Relaxed structures from a DFT study of a Ge dangling bond (backed by two Si and one Ge) near the interface of SiO2 on relaxed Si0.5Ge0.5(001)

They can include metastable forms and reference structures, such as a clean host or a free molecule. Learned potentials proposed many of the starting structures, and made any amorphous part.

A reaction's end (FGe47H4O72Si89, net moment 1 μB), relaxed in r2SCAN:
213
Lattice="11.1006 0 0 0 11.1006 0 0.0499 0.6202 30.3851" pbc="T T T"
O 10.465 5.522 0.127
O 10.962 0.373 0.326
O 5.375 9.191 0.413
O 3.538 10.968 0.447
Ge 6.648 1.163 0.527
Ge 1.693 7.326 0.483
Si 4.701 4.787 0.704
Si 6.621 6.304 0.738
Si 0.969 1.483 0.805
Si 9.936 10.285 0.809
Si 9.529 4.447 0.906
Si 5.859 8.307 1.711
Si 2.716 0.331 1.824
Ge 5.636 2.936 1.918
Si 2.858 5.745 1.881
Ge 0.114 8.574 1.925
Si 8.239 0.168 2.051
Ge 10.978 3.039 2.116
Si 8.204 5.655 2.32
Ge 4.241 7.188 3.231
Ge 4.134 1.595 3.291
Si 1.463 4.387 3.309
Ge 9.74 7.182 3.348
Si 6.986 9.745 3.302
Si 1.54 9.903 3.3
Ge 9.602 1.574 3.465
Si 6.945 4.173 3.548
Ge 5.54 11.184 4.644
Ge 0.045 0.128 4.698
Si 2.795 2.997 4.708
Ge 0.042 5.723 4.718
Ge 5.519 5.682 4.736
Si 2.866 8.538 4.698
Si 8.379 8.528 4.765
Si 8.331 2.925 4.927
Ge 1.441 1.568 6.094
Si 4.123 4.338 6.141
Ge 1.471 7.131 6.093
Ge 7.002 7.081 6.106
Si 4.169 9.884 6.117
Si 9.736 9.887 6.133
Ge 6.938 1.462 6.156
Si 9.743 4.353 6.155
Ge 0.049 2.974 7.515
Ge 5.554 2.954 7.507
Si 2.775 5.699 7.513
Si 8.354 5.69 7.519
Ge 0.049 8.526 7.513
Ge 5.593 8.525 7.489
Si 2.799 11.245 7.491
Si 8.356 11.211 7.526
Ge 9.719 1.547 8.888
Ge 4.142 1.55 8.906
Si 1.437 4.336 8.909
Si 6.995 4.312 8.892
Ge 4.163 7.108 8.874
Ge 9.71 7.107 8.9
Si 1.454 9.89 8.906
Si 6.993 9.869 8.905
Si 2.8 2.981 10.285
Si 8.369 2.956 10.273
Ge 5.569 5.685 10.264
Ge 11.109 5.67 10.29
Si 2.814 8.511 10.28
Si 8.334 8.514 10.28
Ge 0.039 11.248 10.299
Ge 5.59 11.247 10.288
Si 9.692 9.874 11.642
Ge 1.456 1.59 11.699
Ge 7.015 1.575 11.689
Si 4.157 4.339 11.664
Si 9.707 4.3 11.684
Ge 1.446 7.074 11.662
Ge 6.972 7.101 11.672
Si 4.181 9.873 11.658
Si 8.327 5.662 13.03
Ge 11.081 8.48 12.989
Si 2.852 11.255 13.026
Ge 0.039 2.999 13.119
Ge 5.609 3.044 13.052
Si 2.782 5.645 13.079
Ge 5.549 8.504 13.081
Si 8.376 11.236 13.06
Si 1.398 9.881 14.272
Ge 4.266 1.573 14.413
Ge 9.717 6.999 14.41
Si 7.034 9.838 14.42
Ge 9.711 1.57 14.477
Si 6.952 4.439 14.507
Ge 4.085 7.088 14.466
Si 1.462 4.319 14.567
Si 2.635 8.519 15.728
Si 8.328 3.023 15.813
Si 8.39 8.451 15.774
Ge 0.083 11.21 15.778
Ge 5.716 11.24 15.81
Si 2.837 2.86 15.883
Ge 0.066 5.738 15.978
Ge 5.535 5.838 15.952
Ge 3.751 10.258 16.867
Si 2.011 0.849 16.97
Si 10.191 9.397 16.958
Si 0.845 7.762 17.095
Si 7.142 1.544 17.163
Si 4.26 4.239 17.215
Ge 9.806 4.181 17.323
Si 6.952 7.317 17.28
O 8.38 0.886 18.047
O 7.607 6.223 18.285
O 6.351 8.469 18.302
H 3.935 9.89 18.332
Si 5.52 2.638 18.419
O 3.315 5.023 18.358
O 9.785 9.805 18.507
O 1.823 0.752 18.635
O 1.068 7.684 18.746
O 4.305 1.619 18.86
Si 8.796 5.48 19.088
Si 8.902 10.974 19.197
O 0.903 5.216 19.484
Si 2.864 1.558 19.576
Si 2.375 4.593 19.596
O 9.848 6.617 19.597
O 2.13 3.005 19.656
O 6.201 3.134 19.803
Si 0.346 6.703 19.815
Si 6.524 9.094 19.791
O 7.561 10.326 19.839
O 9.828 0.647 20.286
O 5.078 9.619 20.333
O 8.122 4.796 20.402
H 0.652 2.929 20.603
Si 6.683 4.226 20.879
O 5.555 5.386 20.919
O 7.04 7.972 20.859
O 2.985 4.983 21.026
O 3.106 1.037 21.066
O 3.865 7.415 21.091
F 11.087 2.922 21.265
O 0.695 7.117 21.329
Si 4.179 5.903 21.571
Si 4.288 8.904 21.565
Si 10.375 11.411 21.783
O 2.991 9.729 22.027
O 9.908 9.871 21.977
O 0.872 11.393 22.084
O 6.811 3.476 22.291
Si 2.469 11.253 22.254
Si 6.816 7.966 22.469
O 5.389 8.709 22.761
O 9.631 1.2 22.893
Si 0.52 6.874 22.915
O 6.83 6.457 23.031
O 4.168 5.791 23.182
O 11.009 5.427 23.274
O 7.975 8.717 23.256
Si 9.524 9.1 23.33
O 10.561 7.905 23.527
O 3.034 0.635 23.689
O 1.935 7.063 23.661
Si 6.473 3.067 23.815
O 5.066 2.293 23.922
Si 9.178 1.95 24.238
O 9.717 3.445 24.184
O 7.569 2.005 24.329
Si 3.186 6.328 24.358
Si 10.073 4.959 24.506
Si 7.134 5.926 24.536
O 9.614 9.994 24.635
Si 3.981 1.422 24.743
O 6.496 4.441 24.692
O 8.734 5.848 24.684
O 2.734 5.063 25.24
O 3.94 7.401 25.294
O 3.054 2.473 25.537
O 9.732 1.251 25.591
O 6.521 6.992 25.601
O 4.675 11.538 25.842
O 10.874 5.062 25.9
Si 10.132 10.817 25.879
O 0.64 10.673 26.027
Si 3.135 3.898 26.272
Si 5.178 7.578 26.322
O 5.24 9.136 26.767
O 4.584 4.164 26.936
Si 4.486 10.535 27.116
O 9.454 10.211 27.222
O 2.895 10.3 27.315
Si 1.423 10.919 27.426
O 2.128 3.88 27.509
Si 10.603 5.035 27.483
O 1.361 1.392 27.73
O 4.952 6.683 27.652
O 9.1 5.551 27.816
O 10.792 3.525 28.083
Si 5.145 5.133 28.098
O 0.564 6.059 28.17
Si 1.168 2.875 28.305
O 6.695 4.7 28.254
O 5.012 11.148 28.541
Si 10.141 9.687 28.588
O 0.605 10.152 28.595
O 10.185 8.094 28.777
Si 7.968 5.39 28.956
Si 0.167 7.04 29.399
O 4.401 4.968 29.528
O 7.44 6.79 29.632
H 7.422 2.297 29.676
O 9.317 10.332 29.815
O 1.583 2.865 29.86
O 8.578 4.438 30.137
Si 5.053 11.266 30.18
H 2.774 8.946 30.352

A reaction's end (FGe47H4O72Si89, net moment 1 μB), relaxed in r2SCAN:
213
Lattice="11.1006 0 0 0 11.1006 0 0.0499 0.6202 30.3851" pbc="T T T"
O 10.438 5.547 0.127
O 10.949 0.369 0.323
O 5.367 9.188 0.412
O 3.529 10.965 0.448
Ge 6.638 1.164 0.527
Ge 1.682 7.33 0.482
Si 4.695 4.786 0.7
Si 6.617 6.303 0.733
Si 0.959 1.477 0.797
Si 9.925 10.28 0.807
Si 9.523 4.453 0.906
Si 5.852 8.304 1.71
Si 2.706 0.329 1.823
Ge 5.624 2.936 1.918
Si 2.851 5.746 1.875
Ge 0.103 8.573 1.926
Si 8.23 0.167 2.047
Ge 10.975 3.042 2.105
Si 8.192 5.654 2.321
Ge 4.23 7.189 3.227
Ge 4.12 1.596 3.29
Si 1.455 4.389 3.303
Ge 9.727 7.183 3.348
Si 6.975 9.747 3.299
Si 1.528 9.903 3.3
Ge 9.594 1.579 3.456
Si 6.931 4.174 3.548
Ge 5.527 11.185 4.64
Ge 0.033 0.132 4.694
Si 2.781 3 4.706
Ge 0.031 5.724 4.713
Ge 5.506 5.685 4.735
Si 2.854 8.538 4.695
Si 8.366 8.531 4.764
Si 8.321 2.925 4.922
Ge 1.425 1.573 6.092
Si 4.108 4.341 6.138
Ge 1.457 7.133 6.089
Ge 6.987 7.086 6.103
Si 4.156 9.887 6.113
Si 9.723 9.893 6.13
Ge 6.926 1.464 6.15
Si 9.73 4.356 6.15
Ge 0.03 2.977 7.515
Ge 5.541 2.957 7.501
Si 2.759 5.701 7.51
Si 8.342 5.695 7.513
Ge 0.035 8.529 7.507
Ge 5.577 8.529 7.489
Si 2.786 11.25 7.484
Si 8.341 11.214 7.524
Ge 4.131 1.552 8.901
Ge 9.698 1.551 8.892
Si 1.42 4.338 8.906
Si 6.981 4.317 8.882
Ge 4.146 7.111 8.871
Ge 9.695 7.112 8.895
Si 1.44 9.897 8.896
Si 6.978 9.874 8.904
Si 2.785 2.981 10.276
Si 8.343 2.965 10.274
Ge 5.558 5.688 10.255
Ge 11.092 5.676 10.285
Si 2.798 8.522 10.271
Si 8.319 8.519 10.277
Ge 0.024 11.248 10.293
Ge 5.575 11.253 10.292
Si 4.144 4.34 11.647
Ge 1.427 7.089 11.647
Si 9.679 9.877 11.64
Ge 1.442 1.589 11.689
Ge 6.992 1.583 11.702
Si 9.684 4.309 11.678
Ge 6.956 7.105 11.666
Si 4.167 9.878 11.658
Si 2.776 5.662 13.042
Si 8.303 5.668 13.03
Ge 11.061 8.479 12.991
Si 2.829 11.255 13.028
Ge 0.028 3.008 13.098
Ge 5.561 3.049 13.073
Ge 5.536 8.507 13.08
Si 8.372 11.25 13.062
Si 1.383 9.875 14.272
Ge 4.229 1.556 14.44
Ge 9.696 7 14.414
Si 7.025 9.849 14.406
Ge 9.726 1.576 14.479
Si 1.459 4.344 14.511
Si 6.919 4.449 14.506
Ge 4.076 7.077 14.459
Si 2.621 8.502 15.713
Si 8.287 3.008 15.777
Si 8.387 8.476 15.767
Ge 0.097 11.214 15.788
Ge 5.701 11.227 15.818
Ge 0.065 5.734 15.95
Ge 5.521 5.851 15.973
Si 2.663 2.981 16.094
Ge 3.767 10.197 16.878
Si 2.043 0.781 17.006
Si 10.196 9.406 16.959
H 1.626 3.466 17.113
Si 0.836 7.749 17.087
Si 7.129 1.541 17.153
Ge 9.737 4.19 17.309
Si 4.255 4.294 17.302
Si 6.96 7.337 17.267
F 10.715 2.852 17.93
O 8.353 0.888 18.056
O 7.655 6.218 18.22
O 6.384 8.471 18.318
H 3.963 9.797 18.331
Si 5.521 2.631 18.423
O 3.366 5.097 18.475
O 9.799 9.826 18.507
O 1.868 0.723 18.666
O 1.069 7.648 18.733
O 4.361 1.546 18.843
Si 8.79 5.487 19.103
Si 8.915 10.994 19.199
O 0.886 5.178 19.51
Si 2.925 1.536 19.589
O 9.849 6.614 19.607
O 2.284 2.995 19.693
Si 2.373 4.577 19.654
O 6.24 3.091 19.805
Si 0.352 6.677 19.815
Si 6.553 9.094 19.808
O 7.596 10.32 19.869
O 9.847 0.666 20.292
O 8.093 4.825 20.411
O 5.108 9.615 20.354
Si 6.67 4.201 20.881
O 5.51 5.324 20.922
O 7.063 7.951 20.861
O 3.196 0.989 21.07
O 2.908 5.024 21.108
O 3.902 7.407 21.111
O 0.687 7.135 21.323
Si 4.163 5.889 21.598
Si 4.321 8.893 21.585
Si 10.413 11.395 21.77
O 9.917 9.876 21.991
O 0.916 11.401 22.032
O 3.018 9.704 22.06
Si 2.511 11.238 22.246
O 6.832 3.456 22.291
Si 6.84 7.935 22.47
O 5.43 8.699 22.777
O 9.745 1.267 22.864
Si 0.541 6.892 22.91
O 6.836 6.422 23.022
O 4.203 5.789 23.213
O 11.003 5.453 23.267
O 8.017 8.656 23.26
Si 9.545 9.098 23.345
O 1.963 7.054 23.644
O 10.626 7.947 23.562
O 3.041 0.633 23.692
Si 6.509 3.038 23.813
O 5.102 2.265 23.931
Si 9.228 1.964 24.221
O 9.714 3.478 24.178
O 7.617 1.967 24.294
Si 3.199 6.325 24.368
Si 10.077 4.988 24.509
Si 7.14 5.909 24.535
O 9.585 10.033 24.626
Si 3.996 1.413 24.743
O 6.544 4.407 24.698
O 8.742 5.878 24.693
O 2.729 5.064 25.245
O 3.93 7.404 25.315
O 3.073 2.476 25.525
O 9.792 1.275 25.574
O 6.509 6.971 25.592
O 4.679 11.53 25.849
O 10.885 5.079 25.899
Si 10.145 10.829 25.872
O 0.649 10.644 26.017
Si 3.143 3.897 26.269
Si 5.181 7.573 26.327
O 5.255 9.132 26.771
O 4.591 4.171 26.928
Si 4.491 10.526 27.12
O 9.458 10.239 27.217
O 2.9 10.281 27.313
Si 1.43 10.905 27.416
O 2.138 3.868 27.507
Si 10.608 5.03 27.482
O 1.367 1.382 27.7
O 4.963 6.684 27.663
O 9.103 5.542 27.814
O 10.796 3.512 28.063
Si 5.15 5.131 28.099
O 0.567 6.044 28.185
Si 1.171 2.86 28.289
O 6.698 4.693 28.255
O 5.008 11.145 28.544
Si 10.142 9.693 28.578
O 0.606 10.157 28.593
O 10.19 8.096 28.743
Si 7.971 5.385 28.955
Si 0.159 7.045 29.395
O 4.399 4.959 29.524
O 7.442 6.785 29.629
H 7.407 2.297 29.673
O 1.578 2.843 29.846
O 9.314 10.321 29.81
O 8.581 4.433 30.137
Si 5.046 11.264 30.182
H 2.763 8.951 30.351

A reaction's end (FGe47H4O72Si89, net moment 1 μB), relaxed in r2SCAN:
213
Lattice="11.1006 0 0 0 11.1006 0 0.0499 0.6202 30.3851" pbc="T T T"
O 10.473 5.514 0.129
O 10.963 0.374 0.324
O 5.375 9.193 0.413
O 3.538 10.971 0.445
Ge 6.649 1.166 0.528
Ge 1.695 7.327 0.486
Si 4.703 4.789 0.707
Si 6.623 6.307 0.74
Si 0.969 1.484 0.808
Si 9.935 10.287 0.804
Si 9.531 4.445 0.908
Si 5.858 8.309 1.712
Si 2.718 0.332 1.824
Ge 5.636 2.938 1.92
Si 2.86 5.746 1.883
Ge 0.113 8.576 1.923
Si 8.241 0.168 2.05
Ge 10.978 3.038 2.121
Si 8.206 5.657 2.32
Ge 4.242 7.189 3.233
Ge 4.135 1.597 3.293
Si 1.464 4.388 3.311
Ge 9.741 7.185 3.349
Si 6.987 9.747 3.302
Si 1.54 9.904 3.299
Ge 9.602 1.573 3.468
Si 6.947 4.175 3.549
Ge 5.541 11.187 4.646
Ge 0.047 0.129 4.7
Si 2.796 3 4.711
Ge 0.043 5.726 4.72
Ge 5.521 5.685 4.738
Si 2.866 8.54 4.698
Si 8.38 8.531 4.767
Si 8.332 2.927 4.929
Ge 1.441 1.571 6.096
Si 4.124 4.342 6.143
Ge 1.471 7.135 6.096
Ge 7.003 7.085 6.107
Si 4.169 9.887 6.118
Si 9.737 9.89 6.135
Ge 6.939 1.465 6.158
Si 9.744 4.356 6.156
Ge 0.049 2.978 7.517
Ge 5.555 2.958 7.51
Si 2.777 5.703 7.515
Si 8.355 5.694 7.521
Ge 0.05 8.53 7.516
Ge 5.593 8.529 7.491
Si 2.8 11.248 7.493
Si 8.357 11.215 7.529
Ge 4.143 1.553 8.909
Ge 9.72 1.553 8.891
Si 1.439 4.34 8.911
Si 6.996 4.318 8.895
Ge 4.164 7.114 8.877
Ge 9.711 7.11 8.902
Si 1.456 9.895 8.909
Si 6.994 9.873 8.906
Si 2.802 2.985 10.286
Si 8.37 2.963 10.276
Ge 5.57 5.69 10.267
Ge 11.111 5.676 10.291
Si 2.816 8.517 10.285
Si 8.335 8.519 10.28
Ge 0.043 11.255 10.302
Ge 5.591 11.251 10.292
Si 9.694 9.88 11.64
Ge 1.46 1.597 11.704
Ge 7.015 1.582 11.69
Si 4.157 4.343 11.666
Si 9.71 4.308 11.686
Ge 1.448 7.079 11.665
Ge 6.973 7.107 11.675
Si 4.182 9.88 11.665
Si 8.33 5.671 13.032
Ge 11.083 8.489 12.988
Si 2.857 11.267 13.037
Ge 0.043 3.008 13.121
Ge 5.609 3.049 13.056
Si 2.783 5.649 13.083
Ge 5.549 8.508 13.087
Si 8.377 11.243 13.057
Si 1.401 9.886 14.273
Ge 4.268 1.589 14.431
Ge 9.72 7.011 14.411
Si 7.034 9.85 14.418
Ge 9.714 1.576 14.472
Si 6.955 4.445 14.506
Ge 4.087 7.086 14.473
Si 1.464 4.327 14.575
Si 2.636 8.523 15.729
Si 8.338 3.033 15.807
Si 8.39 8.465 15.771
Ge 0.088 11.221 15.775
Ge 5.723 11.247 15.819
Si 2.835 2.875 15.906
Ge 0.066 5.752 15.981
Ge 5.54 5.833 15.958
Ge 3.753 10.26 16.867
Si 2.012 0.854 16.979
Si 10.194 9.411 16.95
Si 0.843 7.776 17.098
Si 7.144 1.569 17.163
Si 4.25 4.263 17.25
Ge 9.811 4.189 17.322
Si 6.956 7.327 17.273
O 8.374 0.931 18.091
O 7.625 6.239 18.27
O 6.362 8.479 18.303
H 3.934 9.874 18.327
Si 5.502 2.624 18.426
O 3.344 5.116 18.368
O 9.793 9.833 18.505
O 1.829 0.746 18.643
O 4.351 1.522 18.84
O 1.043 7.716 18.752
Si 8.793 5.476 19.088
Si 8.892 10.977 19.195
O 0.917 5.234 19.427
O 2.278 3.028 19.548
Si 2.898 1.558 19.555
Si 2.382 4.608 19.578
O 9.845 6.605 19.614
O 6.169 3.112 19.822
Si 0.347 6.696 19.804
Si 6.526 9.09 19.795
O 7.574 10.319 19.859
H 10.151 2.33 20.231
O 9.829 0.661 20.309
O 5.084 9.621 20.338
O 8.073 4.814 20.386
F 10.463 3.177 20.493
Si 6.65 4.228 20.872
O 5.517 5.38 20.917
O 7.038 7.966 20.864
O 2.935 5.004 21.036
O 3.116 1.061 21.063
O 3.851 7.423 21.093
O 0.7 7.097 21.324
Si 4.145 5.905 21.57
Si 4.285 8.906 21.564
Si 10.386 11.362 21.809
O 2.994 9.743 22.022
O 9.905 9.836 21.971
O 0.879 11.403 22.067
Si 2.484 11.27 22.241
O 6.802 3.486 22.29
Si 6.805 7.956 22.472
O 5.383 8.705 22.764
O 9.666 1.21 22.882
Si 0.52 6.846 22.905
O 6.823 6.448 23.033
O 4.157 5.795 23.183
O 11.016 5.396 23.271
O 7.963 8.712 23.264
Si 9.517 9.064 23.331
O 10.542 7.864 23.514
O 3.026 0.645 23.687
O 1.922 7.058 23.67
Si 6.471 3.063 23.807
O 5.065 2.289 23.923
Si 9.178 1.941 24.235
O 9.718 3.434 24.197
O 7.57 1.987 24.297
Si 3.179 6.328 24.362
Si 10.074 4.951 24.507
Si 7.132 5.916 24.537
O 9.643 9.982 24.615
Si 3.979 1.422 24.744
O 6.504 4.427 24.698
O 8.734 5.841 24.677
O 2.733 5.063 25.246
O 3.936 7.401 25.297
O 3.054 2.473 25.542
O 9.718 1.23 25.585
O 6.518 6.983 25.601
O 4.672 11.534 25.839
O 10.874 5.064 25.901
Si 10.137 10.8 25.874
O 0.645 10.677 26.025
Si 3.136 3.899 26.277
Si 5.177 7.576 26.322
O 5.242 9.135 26.765
O 4.586 4.163 26.939
Si 4.487 10.533 27.116
O 9.457 10.186 27.21
O 2.896 10.3 27.317
Si 1.425 10.92 27.428
O 2.13 3.88 27.514
Si 10.604 5.037 27.485
O 1.36 1.392 27.733
O 4.951 6.682 27.654
O 9.101 5.553 27.816
O 10.792 3.526 28.082
Si 5.147 5.133 28.101
O 0.566 6.061 28.169
Si 1.168 2.876 28.308
O 6.697 4.702 28.254
O 5.014 11.147 28.539
Si 10.141 9.681 28.586
O 0.603 10.149 28.591
O 10.185 8.089 28.787
Si 7.969 5.392 28.958
Si 0.172 7.037 29.403
O 4.403 4.968 29.53
O 7.442 6.792 29.632
H 7.423 2.3 29.676
O 9.317 10.339 29.805
O 1.582 2.868 29.863
O 8.58 4.439 30.138
Si 5.054 11.268 30.18
H 2.775 8.947 30.35

A reaction's end (FGe47H4O72Si89, net moment 1 μB), relaxed in r2SCAN:
213
Lattice="11.1006 0 0 0 11.1006 0 0.0499 0.6202 30.3851" pbc="T T T"
O 10.481 5.495 0.096
O 10.964 0.374 0.327
O 5.361 9.197 0.426
O 3.531 10.984 0.443
Ge 6.656 1.161 0.528
Ge 1.694 7.321 0.461
Si 4.704 4.774 0.711
Si 6.617 6.305 0.731
Si 0.959 1.488 0.827
Si 9.935 10.288 0.808
Si 9.531 4.445 0.89
Si 5.862 8.303 1.711
Si 2.72 0.337 1.828
Ge 5.652 2.934 1.922
Si 2.861 5.743 1.869
Ge 0.124 8.573 1.908
Si 8.246 0.166 2.054
Ge 10.968 3.044 2.127
Si 8.213 5.661 2.303
Ge 4.25 7.179 3.224
Ge 4.15 1.592 3.29
Si 1.475 4.385 3.301
Ge 9.757 7.18 3.335
Si 7 9.737 3.299
Si 1.553 9.896 3.29
Ge 9.61 1.567 3.47
Si 6.968 4.173 3.54
Ge 5.559 11.182 4.637
Ge 0.067 0.124 4.691
Si 2.815 2.999 4.701
Ge 0.062 5.726 4.706
Ge 5.54 5.679 4.727
Si 2.884 8.535 4.687
Si 8.402 8.525 4.757
Si 8.349 2.925 4.923
Ge 6.96 1.459 6.148
Ge 1.468 1.564 6.083
Si 4.149 4.336 6.133
Si 9.772 4.35 6.137
Ge 1.495 7.129 6.083
Ge 7.03 7.074 6.094
Si 4.194 9.879 6.103
Si 9.763 9.883 6.124
Ge 0.079 2.977 7.496
Ge 5.583 2.952 7.499
Si 2.805 5.7 7.502
Si 8.391 5.682 7.501
Ge 0.081 8.525 7.504
Ge 5.624 8.524 7.471
Si 2.832 11.242 7.478
Si 8.387 11.212 7.513
Ge 4.179 1.542 8.894
Ge 9.757 1.55 8.868
Si 1.47 4.332 8.892
Si 7.04 4.305 8.875
Ge 4.201 7.109 8.858
Ge 9.75 7.093 8.881
Si 1.495 9.886 8.893
Si 7.029 9.864 8.885
Ge 5.623 5.691 10.235
Si 8.375 8.502 10.247
Si 2.838 2.979 10.26
Si 8.413 2.95 10.261
Ge 0.054 5.67 10.28
Si 2.861 8.512 10.27
Ge 5.632 11.24 10.275
Ge 0.085 11.256 10.273
Si 4.213 4.337 11.614
Si 9.745 9.861 11.586
Ge 1.506 1.589 11.682
Ge 7.07 1.555 11.675
Si 9.752 4.299 11.67
Ge 1.505 7.068 11.652
Ge 7.017 7.105 11.656
Si 4.23 9.871 11.655
Ge 0.041 8.505 12.948
Ge 5.645 3.035 13.003
Si 8.373 5.669 13.011
Si 8.432 11.184 13.023
Si 2.905 11.261 13.019
Ge 0.093 3.002 13.099
Si 2.876 5.644 13.051
Ge 5.604 8.505 13.084
Si 1.459 9.879 14.264
Ge 9.785 1.508 14.409
Ge 4.327 1.583 14.401
Ge 9.776 7.039 14.353
Si 7.098 9.819 14.435
Si 1.568 4.31 14.514
Si 6.971 4.429 14.452
Ge 4.162 7.08 14.482
Si 8.326 2.938 15.649
Si 2.707 8.529 15.725
Ge 0.231 5.849 15.823
Si 8.453 8.418 15.798
Ge 0.167 11.219 15.774
Ge 5.783 11.256 15.795
Si 2.909 2.863 15.885
Ge 5.6 5.803 15.977
Ge 3.825 10.275 16.845
Ge 9.907 4.207 16.916
Si 10.244 9.426 16.945
Si 2.094 0.871 16.986
Si 0.908 7.811 17.1
Si 7.159 1.596 17.154
Si 4.247 4.283 17.265
Si 7.082 7.196 17.335
F 11.085 2.968 17.447
O 8.381 0.942 18.062
O 3.249 5.102 18.339
O 7.792 6.061 18.284
H 4.043 9.889 18.3
O 6.449 8.322 18.365
Si 5.594 2.752 18.465
O 9.827 9.863 18.484
O 1.991 0.755 18.648
O 1.077 7.721 18.758
O 4.459 1.724 19.069
H 9.45 4.324 19.182
Si 8.911 11.002 19.177
O 0.795 5.257 19.422
Si 8.761 5.582 19.497
Si 2.937 1.641 19.62
O 2.182 3.049 19.591
Si 2.271 4.629 19.553
O 6.485 3.36 19.694
O 9.83 6.779 19.735
Si 0.344 6.76 19.838
Si 6.556 9.063 19.805
O 7.581 10.305 19.797
O 9.814 0.666 20.299
O 5.096 9.598 20.302
O 7.929 5.231 20.84
O 5.33 5.349 20.904
O 7.048 7.99 20.932
Si 6.582 4.348 20.968
O 2.775 5.085 21.015
O 3.076 1.148 21.139
O 3.793 7.467 21.116
O 0.748 7.135 21.355
Si 4.266 8.947 21.546
Si 4.003 5.936 21.578
Si 10.335 11.383 21.788
O 2.977 9.796 21.98
O 9.817 9.866 21.99
O 0.83 11.394 22.076
O 6.611 3.45 22.292
Si 2.433 11.297 22.261
Si 6.753 7.987 22.529
O 5.344 8.773 22.766
O 9.636 1.247 22.869
Si 0.487 6.878 22.926
O 6.679 6.481 23.095
O 10.962 5.422 23.248
O 4.035 5.787 23.183
O 7.917 8.704 23.349
Si 9.467 9.092 23.353
O 10.494 7.888 23.508
O 2.956 0.629 23.73
Si 6.393 3.053 23.836
O 1.85 7.082 23.759
O 4.992 2.287 23.994
Si 9.127 1.958 24.22
O 9.632 3.465 24.16
O 7.516 1.982 24.277
Si 3.118 6.327 24.403
Si 10.016 4.972 24.485
Si 7.076 5.924 24.569
O 9.63 10.013 24.63
O 6.473 4.423 24.715
O 8.683 5.872 24.653
Si 3.907 1.402 24.79
O 2.694 5.051 25.28
O 3.918 7.384 25.317
O 9.678 1.267 25.578
O 2.984 2.451 25.594
O 6.493 6.963 25.675
O 10.825 5.053 25.875
Si 10.111 10.843 25.885
O 4.624 11.51 25.863
O 0.619 10.73 26.048
Si 3.105 3.886 26.307
Si 5.138 7.557 26.366
O 5.198 9.115 26.808
O 4.569 4.138 26.944
Si 4.451 10.52 27.147
O 9.431 10.221 27.22
O 2.86 10.299 27.355
Si 10.578 5.045 27.464
Si 1.396 10.939 27.457
O 2.119 3.899 27.559
O 4.89 6.657 27.689
O 1.343 1.406 27.786
O 9.075 5.556 27.799
O 10.776 3.544 28.084
Si 5.122 5.105 28.113
O 0.539 6.089 28.12
Si 1.148 2.897 28.341
O 6.679 4.697 28.25
Si 10.109 9.691 28.591
O 0.571 10.153 28.605
O 5.001 11.147 28.552
O 10.155 8.098 28.786
Si 7.953 5.39 28.948
Si 0.157 7.045 29.376
O 4.396 4.917 29.547
O 7.429 6.791 29.621
H 7.429 2.286 29.673
O 9.294 10.345 29.818
O 1.558 2.901 29.894
O 8.571 4.44 30.126
Si 5.049 11.272 30.19
H 2.774 8.94 30.325
